Relaxed structures from a DFT study of interstitial S inside the layer in free-standing monolayer WSSe (Janus 2H)

They can include metastable forms and reference structures, such as a clean host or a free molecule. Learned potentials proposed many of the starting structures, and made any amorphous part.

A slab (S37Se36W36, charge -2), relaxed in rev-vdW-DF2:
109
Lattice="19.4273 0 0 -9.7137 16.8245 0 0 0 19" pbc="T T F"
Se 15.552 1.673 7.431
Se 7.606 15.436 7.431
Se 4.497 15.682 7.82
Se 12.758 1.84 7.991
Se 14.586 4.703 7.989
Se 6.354 12.932 7.991
Se 9.747 13.084 7.989
Se 0.503 2.16 8.122
Se -1.503 4.639 8.128
Se 11.303 4.671 8.128
Se -3.198 7.48 8.097
Se 12.953 7.483 8.087
Se -4.849 10.286 8.098
Se -1.625 10.266 8.149
Se 8.078 10.257 8.128
Se 11.338 10.28 8.087
Se 3.099 12.964 8.085
Se -6.453 13.119 8.097
Se -3.254 13.088 8.149
Se 1.444 15.831 8.085
Se -8.067 16.008 8.128
Se 9.649 1.864 8.176
Se 8.097 4.685 8.241
Se 0.045 7.475 8.195
Se 6.487 7.474 8.241
Se 9.709 7.475 8.16
Se 1.587 10.236 8.19
Se 4.819 10.228 8.176
Se -0.074 13.043 8.152
Se -4.836 15.93 8.194
Se -1.674 15.885 8.19
Se 3.418 1.938 8.292
Se 6.511 1.898 8.265
Se 4.92 4.71 8.31
Se 1.768 4.795 8.292
Se 3.28 7.494 8.265
S 17.829 0.946 8.439
W 6.198 16.664 9.293
W 14.511 2.74 9.554
W 8.01 14.001 9.555
W 4.757 13.963 9.69
W 3.138 16.767 9.69
W 11.303 2.784 9.84
W -3.207 5.568 9.758
W 12.985 5.589 9.774
W -4.849 8.403 9.799
W 11.353 8.424 9.826
W -6.48 11.227 9.799
W -3.258 11.205 9.847
W 6.444 11.2 9.84
W 9.714 11.255 9.774
W 1.557 13.985 9.831
W -8.114 14.067 9.758
W 3.292 0.008 9.93
W 0.233 0.327 9.875
W -1.219 2.842 9.875
W 9.753 5.625 9.896
W 0.034 5.651 9.931
W -1.617 8.404 9.863
W 1.623 8.426 9.946
W 8.129 8.438 9.896
W -0.034 11.199 9.887
W 3.202 11.19 9.883
W -4.863 14.026 9.863
W -1.651 14 9.887
W -3.225 16.821 9.946
W -0.041 16.807 9.883
W 4.971 2.84 10.031
W 8.135 2.811 9.96
W 1.845 2.935 10.033
W 6.536 5.643 9.992
W 3.326 5.689 10.031
W 4.884 8.444 9.96
S 16.244 1.746 10.898
S 8.015 15.999 10.898
S 4.842 15.881 11.144
S 13.019 1.819 11.228
S 14.615 4.534 11.219
S 6.466 13.17 11.228
S 9.615 13.194 11.219
S -3.261 7.416 11.335
S 12.984 7.449 11.338
S 11.324 10.324 11.338
S -6.54 13.097 11.335
S 9.772 1.841 11.447
S -1.64 4.688 11.408
S 11.416 4.666 11.374
S 9.776 7.514 11.416
S -4.889 10.263 11.355
S -1.665 10.265 11.412
S 4.862 10.346 11.447
S 8.13 10.357 11.374
S -3.276 13.055 11.412
S -0.024 13.072 11.419
S 3.22 13.103 11.354
S -8.092 15.864 11.408
S 1.625 15.866 11.354
S 3.379 1.846 11.549
S 6.57 1.847 11.531
S 8.187 4.697 11.494
S 1.669 4.807 11.549
S -0.028 7.511 11.464
S 6.543 7.546 11.494
S 3.266 7.571 11.531
S 1.589 10.308 11.456
S -4.842 15.848 11.464
S -1.611 15.85 11.456
S 0.219 1.996 11.567
S 4.947 4.726 11.569
